Relaxed structures: Fm-3m HfN(100) on P-4m2 AlGaAs2(112) [zincblende (110)]

9 cells of HfN(100) on 2 of AlGaAs2(112), with [011] along [20-1]; the film is strained by +2.3% and −3.6% in the plane and +0.4% along its normal. The learned potential PET-MAD placed the film on the substrate, for up to three pairs of terminations. DFT then relaxed up to 6 Å on each side of the interface, with the rest of the substrate held and the rest of the film rigid, and the same atoms of each slab alone.

The interface (22 Al, 44 As, 22 Ga, 54 Hf and 54 N atoms), relaxed in r2SCAN+rVV10:
196
Lattice="5.6511 8.0066 0 -5.6511 8.0066 0 0 0 48" pbc="T T F"
As -1.579 5.956 6.812
As 4.072 5.956 6.812
As -1.607 9.968 6.803
As 4.044 9.968 6.803
Ga -0.419 3.949 7.488
Al -0.419 7.971 7.477
Al 5.232 7.971 7.477
Ga -0.419 11.956 7.488
Al -2.811 5.964 8.936
Al 2.84 5.964 8.936
As -4.234 7.957 9.047
As 1.417 7.957 9.047
Ga -2.812 9.955 8.961
Ga 2.84 9.955 8.961
As 1.424 3.96 9.061
As 1.424 11.967 9.061
As -1.446 5.951 11.009
As -1.431 9.97 11.028
As 4.22 9.97 11.028
As -1.446 13.958 11.009
Al -0.01 3.962 11.057
Ga -0.021 7.954 11.055
Al -0.01 11.969 11.057
Ga -0.021 15.961 11.055
As 1.413 3.95 13.035
Ga -2.825 5.953 13.037
Ga 2.825 5.953 13.037
As -4.238 7.957 13.039
As 1.413 7.957 13.039
Al -2.825 9.957 13.037
Al 2.826 9.957 13.037
As 1.413 11.956 13.035
Ga 0 3.959 15.039
As -1.413 5.963 15.041
Al 0 7.962 15.039
As -1.413 9.962 15.037
As 4.238 9.962 15.037
Ga 0 11.966 15.039
As -1.413 13.969 15.041
Al 0 15.969 15.039
As 1.413 3.969 17.043
Al -2.825 5.968 17.04
Al 2.825 5.968 17.04
As -4.238 7.968 17.038
As 1.413 7.968 17.038
Ga -2.825 9.971 17.04
Ga 2.825 9.971 17.04
As 1.413 11.975 17.043
Al 0 3.974 19.042
As -1.413 5.973 19.04
Ga 0 7.977 19.042
As -1.413 9.981 19.044
As 4.238 9.981 19.044
Al 0 11.98 19.042
As -1.413 13.98 19.04
Ga 0 15.984 19.042
As 1.413 3.979 21.041
Ga -2.825 5.983 21.044
Ga 2.825 5.983 21.044
As -4.238 7.987 21.046
As 1.413 7.987 21.046
Al -2.825 9.986 21.044
Al 2.825 9.986 21.044
As 1.413 11.986 21.041
Ga -0.029 3.969 23.005
As 4.228 5.996 23.045
Al -0.019 7.971 23.03
As -1.393 9.989 23.036
Ga 0.001 12.008 23.045
Al 0.003 15.985 23.042
As -1.426 5.968 23.067
As 4.223 9.973 23.057
As 1.443 3.97 24.944
Al 2.788 6.007 25.024
As -4.201 7.932 25.012
As 1.367 8.012 25.037
Ga -2.836 9.942 25.002
Al -2.781 5.929 25.119
Ga 2.782 10.008 25.05
As 1.371 12.002 25.07
Al 0.18 3.819 26.989
As 4.15 6.092 27.03
As 4.178 9.986 27.037
Ga -5.49 8.034 27.077
Al -0.059 12.034 27.077
As -1.389 5.97 27.187
Ga 0.133 7.962 27.153
As -1.654 10.121 27.162
Hf -3.25 10.976 29.466
Hf -0.709 9.201 29.596
Hf -1.341 13.654 29.635
Hf -0.089 4.754 29.665
Hf -2.574 6.512 29.671
Hf 1.767 7.448 29.712
Hf 3.677 10.082 29.7
Hf -5.093 8.297 29.796
Hf 1.171 11.881 29.783
N 0.228 2.48 29.923
N -2.308 4.27 29.886
N 2.11 5.212 29.856
N 3.979 7.875 29.909
N -2.921 8.731 29.876
N 1.494 9.682 29.873
N -1.087 11.443 29.934
N 0.873 14.098 29.899
N -0.416 6.968 29.967
N -0.086 4.746 31.971
N -2.608 6.528 31.978
N 1.784 7.419 31.953
N -5.112 8.309 32.029
N -0.721 9.205 31.966
N 3.674 10.085 32.004
N -3.246 10.975 31.988
N 1.149 11.868 31.993
N -1.349 13.65 31.992
Hf 0.225 2.534 32.095
Hf -2.284 4.303 32.117
Hf 2.106 5.185 32.071
Hf -0.415 6.979 32.1
Hf 3.981 7.862 32.11
Hf -2.906 8.765 32.091
Hf 1.474 9.651 32.105
Hf -1.055 11.421 32.079
Hf 0.852 14.084 32.112
Hf -0.099 4.749 34.31
Hf -2.598 6.526 34.309
Hf 1.786 7.422 34.299
Hf -5.116 8.305 34.313
Hf -0.726 9.195 34.314
Hf 3.672 10.089 34.312
Hf -3.232 10.98 34.33
Hf 1.158 11.868 34.305
Hf -1.363 13.648 34.315
N 0.227 2.526 34.392
N -2.294 4.304 34.401
N 2.098 5.189 34.381
N -0.405 6.975 34.397
N 3.988 7.864 34.395
N -2.921 8.759 34.387
N 1.47 9.642 34.397
N -1.041 11.422 34.386
N 0.842 14.091 34.4
Hf 0.218 2.527 36.611
Hf -2.293 4.306 36.611
N -0.095 4.751 36.611
Hf 2.102 5.196 36.611
N -2.607 6.53 36.611
Hf -0.409 6.975 36.611
N 1.788 7.42 36.611
Hf 3.986 7.865 36.611
N -5.119 8.31 36.611
Hf -2.921 8.755 36.611
N -0.723 9.199 36.611
Hf 1.474 9.644 36.611
N 3.672 10.089 36.611
N -3.235 10.979 36.611
Hf -1.037 11.423 36.611
N 1.16 11.868 36.611
N -1.351 13.647 36.611
Hf 0.846 14.092 36.611
N 0.217 2.526 38.885
N -2.295 4.306 38.885
Hf -0.097 4.75 38.864
N 2.1 5.195 38.885
Hf -2.608 6.53 38.864
N -0.411 6.975 38.885
Hf 1.787 7.419 38.864
N 3.984 7.864 38.885
Hf -5.12 8.309 38.864
N -2.923 8.754 38.885
Hf -0.725 9.199 38.864
N 1.472 9.643 38.885
Hf 3.671 10.088 38.864
Hf -3.236 10.978 38.864
N -1.039 11.423 38.885
Hf 1.159 11.867 38.864
Hf -1.352 13.647 38.864
N 0.845 14.091 38.885
Hf 0.214 2.528 41.029
Hf -2.297 4.307 41.029
Hf 2.098 5.196 41.029
Hf -0.413 6.976 41.029
Hf 3.982 7.865 41.029
Hf -2.925 8.755 41.029
Hf 1.47 9.645 41.029
Hf -1.041 11.424 41.029
Hf 0.842 14.093 41.029
N -0.1 4.75 41.229
N -2.611 6.53 41.229
N 1.784 7.419 41.229
N -5.123 8.309 41.229
N -0.728 9.199 41.229
N 3.667 10.088 41.229
N -3.239 10.978 41.229
N 1.156 11.867 41.229
N -1.356 13.647 41.229

The strained slab of Fm-3m HfN(100) alone (54 Hf and 54 N atoms), relaxed in r2SCAN+rVV10:
108
Lattice="5.6511 8.0066 0 -5.6511 8.0066 0 0 0 25.6" pbc="T T F"
N 0.218 2.529 7.088
N -2.293 4.308 7.088
N 2.102 5.198 7.088
N -0.41 6.977 7.088
N 3.986 7.867 7.088
N -2.921 8.756 7.088
N 1.474 9.646 7.088
N -1.038 11.425 7.088
N 0.846 14.094 7.088
Hf -0.096 4.753 7.253
Hf -2.607 6.532 7.253
Hf 1.788 7.422 7.253
Hf -5.119 8.312 7.253
Hf -0.724 9.201 7.253
Hf 3.672 10.091 7.253
Hf -3.235 10.98 7.253
Hf 1.16 11.87 7.253
Hf -1.352 13.649 7.253
N -0.096 4.753 9.346
N -2.607 6.532 9.346
N 1.788 7.422 9.346
N -5.119 8.312 9.346
N -0.724 9.201 9.346
N 3.671 10.091 9.346
N -3.235 10.98 9.346
N 1.16 11.87 9.346
N -1.352 13.649 9.346
Hf 0.218 2.529 9.465
Hf -2.293 4.308 9.465
Hf 2.102 5.198 9.465
Hf -0.41 6.977 9.465
Hf 3.986 7.867 9.465
Hf -2.921 8.757 9.465
Hf 1.474 9.646 9.465
Hf -1.038 11.425 9.465
Hf 0.846 14.094 9.465
Hf -0.096 4.753 11.619
Hf -2.607 6.532 11.619
Hf 1.788 7.422 11.619
Hf -5.119 8.312 11.619
Hf -0.724 9.201 11.619
Hf 3.671 10.091 11.619
Hf -3.236 10.98 11.619
Hf 1.16 11.87 11.619
Hf -1.352 13.649 11.619
N 0.218 2.529 11.733
N -2.294 4.308 11.733
N 2.102 5.198 11.733
N -0.41 6.977 11.733
N 3.985 7.867 11.733
N -2.921 8.756 11.733
N 1.474 9.646 11.733
N -1.038 11.425 11.733
N 0.846 14.094 11.733
Hf 0.218 2.529 13.925
Hf -2.294 4.308 13.925
N -0.096 4.753 13.925
Hf 2.102 5.198 13.925
N -2.608 6.532 13.925
Hf -0.41 6.977 13.925
N 1.788 7.422 13.925
Hf 3.985 7.867 13.925
N -5.119 8.312 13.925
Hf -2.922 8.757 13.925
N -0.724 9.201 13.925
Hf 1.474 9.646 13.925
N 3.671 10.091 13.925
N -3.236 10.98 13.925
Hf -1.038 11.425 13.925
N 1.16 11.87 13.925
N -1.352 13.649 13.925
Hf 0.846 14.094 13.925
N 0.216 2.529 16.2
N -2.296 4.308 16.2
Hf -0.097 4.752 16.178
N 2.1 5.197 16.2
Hf -2.609 6.532 16.178
N -0.412 6.977 16.2
Hf 1.786 7.421 16.178
N 3.984 7.866 16.2
Hf -5.12 8.311 16.178
N -2.923 8.756 16.2
Hf -0.725 9.201 16.178
N 1.472 9.646 16.2
Hf 3.67 10.09 16.178
Hf -3.237 10.98 16.178
N -1.04 11.425 16.2
Hf 1.159 11.869 16.178
Hf -1.353 13.649 16.178
N 0.844 14.094 16.2
Hf 0.214 2.53 18.343
Hf -2.298 4.309 18.343
Hf 2.098 5.198 18.343
Hf -0.414 6.978 18.343
Hf 3.981 7.867 18.343
Hf -2.926 8.757 18.343
Hf 1.47 9.646 18.343
Hf -1.042 11.426 18.343
Hf 0.842 14.095 18.343
N -0.101 4.753 18.543
N -2.612 6.532 18.543
N 1.783 7.421 18.543
N -5.124 8.311 18.543
N -0.728 9.201 18.543
N 3.667 10.09 18.543
N -3.24 10.98 18.543
N 1.155 11.869 18.543
N -1.356 13.649 18.543
